Relaxed surfaces of ZrPd5Si (P4/mmm)

Miller indices refer to the conventional cell with roughly a = 4.0 Å, c = 6.9 Å. A slab's termination, or an adsorbate's site, needn't be the most stable one. Unless it was free, the lattice is the bulk crystal's, which may come from another functional.

A (112) slab (20 Pd, 4 Si and 4 Zr atoms), relaxed in RPBE:
28
Lattice="5.7294 0 0 0 9.0345 0 0 0 22.0129" pbc="T T F"
Pd 1.443 2.886 7.482
Pd 4.286 2.886 7.482
Pd 2.865 5.336 7.657
Si 0 0.852 7.756
Zr 0 5.331 7.813
Pd 1.408 7.87 7.891
Pd 4.322 7.87 7.891
Pd 1.438 1.083 9.73
Pd 4.291 1.083 9.73
Zr 2.865 3.581 9.788
Si 2.865 8.096 9.836
Pd 0 3.543 9.891
Pd 1.423 6.064 10.101
Pd 4.307 6.064 10.101
Pd 1.442 8.322 11.912
Pd 4.287 8.322 11.912
Pd 2.865 1.809 12.122
Zr 0 1.771 12.225
Si 0 6.29 12.177
Pd 1.427 4.268 12.283
Pd 4.303 4.268 12.283
Pd 1.457 6.516 14.122
Pd 4.272 6.516 14.122
Zr 2.865 0.021 14.2
Si 2.865 4.5 14.257
Pd 0 0.016 14.356
Pd 1.421 2.466 14.531
Pd 4.308 2.466 14.531

A (112) slab with O added as an adsorbate (1 O, 40 Pd, 8 Si and 8 Zr atoms), relaxed in RPBE with the first 28 atoms held:
57
Lattice="5.7294 9.0345 0 -5.7294 9.0345 0 0 0 22.0129" pbc="T T F"
Pd -1.443 2.886 6.232
Pd 1.443 2.886 6.232
Pd -1.443 11.921 6.232
Pd 1.443 11.921 6.232
Pd -2.865 5.336 6.407
Pd 2.865 5.336 6.407
Si 0 0.852 6.506
Si 0 9.886 6.506
Zr 0 5.331 6.563
Pd -4.322 7.87 6.641
Pd -1.408 7.87 6.641
Pd 1.408 7.87 6.641
Pd 4.322 7.87 6.641
Zr 0 14.365 6.563
Pd -4.291 10.118 8.48
Pd -1.438 10.118 8.48
Pd 1.438 10.118 8.48
Pd 4.291 10.118 8.48
Zr -2.865 12.616 8.538
Zr 2.865 12.616 8.538
Pd 0 3.543 8.641
Si -2.865 8.096 8.586
Si 2.865 8.096 8.586
Pd 0 12.577 8.641
Pd -1.423 6.064 8.851
Pd 1.423 6.064 8.851
Pd -1.423 15.099 8.851
Pd 1.423 15.099 8.851
Pd -1.43 8.314 10.64
Pd -4.278 8.328 10.679
Pd 1.446 8.32 10.66
Pd 4.294 8.335 10.683
Zr -0.004 1.774 10.938
Si -0.014 6.299 10.918
Pd -2.867 10.833 10.877
Pd 2.86 10.838 10.874
Si 0.005 15.332 10.915
Pd -1.44 4.272 11.017
Pd 1.403 4.26 11.045
Zr -0.013 10.801 10.961
Pd -1.437 13.311 11.018
Pd 1.42 13.294 11.021
Pd -1.454 6.507 12.871
Pd 1.439 6.525 12.87
Pd -1.482 15.547 12.856
Pd 1.431 15.519 12.865
Si 2.861 4.526 12.996
Zr 2.826 9.045 12.955
Si 2.845 13.556 12.996
Pd 0.002 9.05 13.101
Pd 5.609 9.05 13.092
Pd -1.458 2.523 13.241
Zr -2.875 9.067 13.154
Pd -1.397 11.544 13.249
Pd 1.429 2.565 13.273
Pd 1.418 11.502 13.278
O -4.134 9.621 14.464

A (112) slab with O added as an adsorbate (1 O, 40 Pd, 8 Si and 8 Zr atoms), relaxed in RPBE with the first 28 atoms held:
57
Lattice="5.7294 9.0345 0 -5.7294 9.0345 0 0 0 22.0129" pbc="T T F"
Pd -1.443 2.886 6.232
Pd 1.443 2.886 6.232
Pd -1.443 11.921 6.232
Pd 1.443 11.921 6.232
Pd -2.865 5.336 6.407
Pd 2.865 5.336 6.407
Si 0 0.852 6.506
Si 0 9.886 6.506
Zr 0 5.331 6.563
Pd -4.322 7.87 6.641
Pd -1.408 7.87 6.641
Pd 1.408 7.87 6.641
Pd 4.322 7.87 6.641
Zr 0 14.365 6.563
Pd -4.291 10.118 8.48
Pd -1.438 10.118 8.48
Pd 1.438 10.118 8.48
Pd 4.291 10.118 8.48
Zr -2.865 12.616 8.538
Zr 2.865 12.616 8.538
Pd 0 3.543 8.641
Si -2.865 8.096 8.586
Si 2.865 8.096 8.586
Pd 0 12.577 8.641
Pd -1.423 6.064 8.851
Pd 1.423 6.064 8.851
Pd -1.423 15.099 8.851
Pd 1.423 15.099 8.851
Pd -4.286 8.316 10.655
Pd -1.443 8.316 10.655
Pd 1.451 8.319 10.678
Pd 4.278 8.319 10.678
Si 0.016 6.308 10.94
Pd -2.865 10.845 10.876
Pd 2.865 10.869 10.857
Si -0.016 15.342 10.94
Zr -0.02 1.758 10.961
Pd -1.432 4.283 11.023
Pd 1.403 4.267 11.018
Zr 0.02 10.792 10.961
Pd -1.403 13.301 11.018
Pd 1.432 13.317 11.023
Pd 1.451 6.428 12.874
Pd -1.463 6.504 12.88
Zr -2.865 9.038 12.937
Si -2.865 13.406 12.93
Pd -1.451 15.462 12.874
Pd 1.463 15.539 12.88
Si 2.865 13.526 13.004
Pd -5.699 9.039 13.063
Pd -0.031 9.039 13.063
Zr 2.865 9.038 13.163
Pd 1.413 2.433 13.299
Pd -1.404 2.499 13.284
Pd -1.413 11.468 13.299
Pd 1.404 11.533 13.284
O 2.865 7.621 14.387

A (112) slab with O added as an adsorbate (1 O, 40 Pd, 8 Si and 8 Zr atoms), relaxed in RPBE with the first 28 atoms held:
57
Lattice="5.7294 9.0345 0 -5.7294 9.0345 0 0 0 22.0129" pbc="T T F"
Pd -1.443 2.886 6.232
Pd 1.443 2.886 6.232
Pd -1.443 11.921 6.232
Pd 1.443 11.921 6.232
Pd -2.865 5.336 6.407
Pd 2.865 5.336 6.407
Si 0 0.852 6.506
Si 0 9.886 6.506
Zr 0 5.331 6.563
Pd -4.322 7.87 6.641
Pd -1.408 7.87 6.641
Pd 1.408 7.87 6.641
Pd 4.322 7.87 6.641
Zr 0 14.365 6.563
Pd -4.291 10.118 8.48
Pd -1.438 10.118 8.48
Pd 1.438 10.118 8.48
Pd 4.291 10.118 8.48
Zr -2.865 12.616 8.538
Zr 2.865 12.616 8.538
Pd 0 3.543 8.641
Si -2.865 8.096 8.586
Si 2.865 8.096 8.586
Pd 0 12.577 8.641
Pd -1.423 6.064 8.851
Pd 1.423 6.064 8.851
Pd -1.423 15.099 8.851
Pd 1.423 15.099 8.851
Pd -4.272 8.323 10.665
Pd -1.432 8.324 10.657
Pd 1.457 8.314 10.672
Pd 4.287 8.313 10.671
Si 0.011 6.296 10.904
Pd -2.837 10.85 10.871
Pd 2.879 10.848 10.872
Si -0.003 15.343 10.946
Zr 0.008 1.751 10.952
Pd -1.411 4.27 11.021
Pd 1.429 4.255 11.014
Zr 0.034 10.798 10.967
Pd -1.401 13.331 11.045
Pd 1.445 13.309 11.016
Pd 1.435 6.456 12.841
Pd -1.433 6.507 12.86
Zr -2.845 9.038 12.946
Pd -1.433 15.467 12.934
Pd 1.501 15.515 12.863
Si -2.845 4.493 13
Si -2.854 13.475 12.973
Pd -5.615 8.984 13.091
Pd 0.005 9.048 13.095
Zr 2.871 9.05 13.155
Pd -1.392 2.518 13.257
Pd 1.44 2.458 13.261
Pd -1.409 11.477 13.29
Pd 1.416 11.536 13.287
O 3.952 8.153 14.403
